Relaxed crystal structures

Mn5Cr4O12 (P-1), relaxed in r2SCAN+U:
{"group": "P-1", "cell": {"a": 6.07, "b": 8.381, "c": 10.346, "alpha": 112.94, "beta": 107.53, "gamma": 90.38}, "sites": [["Mn", "1a", 0, 0, 0], ["Mn", "1g", 0, 0.5, 0.5], ["Mn", "2i", 0.0862, 0.9564, 0.6618], ["Mn", "2i", 0.2523, 0.3742, 0.0059], ["Mn", "2i", 0.343, 0.3354, 0.6707], ["Mn", "2i", 0.4076, 0.2921, 0.329], ["Cr", "1d", 0.5, 0, 0], ["Cr", "1f", 0.5, 0, 0.5], ["Cr", "2i", 0.161, 0.6687, 0.3331], ["Cr", "2i", 0.1743, 0.6663, 0.8356], ["Cr", "2i", 0.3299, 0.8346, 0.167], ["O", "2i", 0.0214, 0.2776, 0.5247], ["O", "2i", 0.0274, 0.767, 0.9968], ["O", "2i", 0.127, 0.4303, 0.3378], ["O", "2i", 0.1452, 0.4254, 0.8255], ["O", "2i", 0.1936, 0.9049, 0.8417], ["O", "2i", 0.1927, 0.9066, 0.3327], ["O", "2i", 0.332, 0.5691, 0.6845], ["O", "2i", 0.3173, 0.0609, 0.142], ["O", "2i", 0.3379, 0.6084, 0.1892], ["O", "2i", 0.3643, 0.1011, 0.6645], ["O", "2i", 0.4723, 0.7642, 0.0061], ["O", "2i", 0.4698, 0.7598, 0.4911]]}
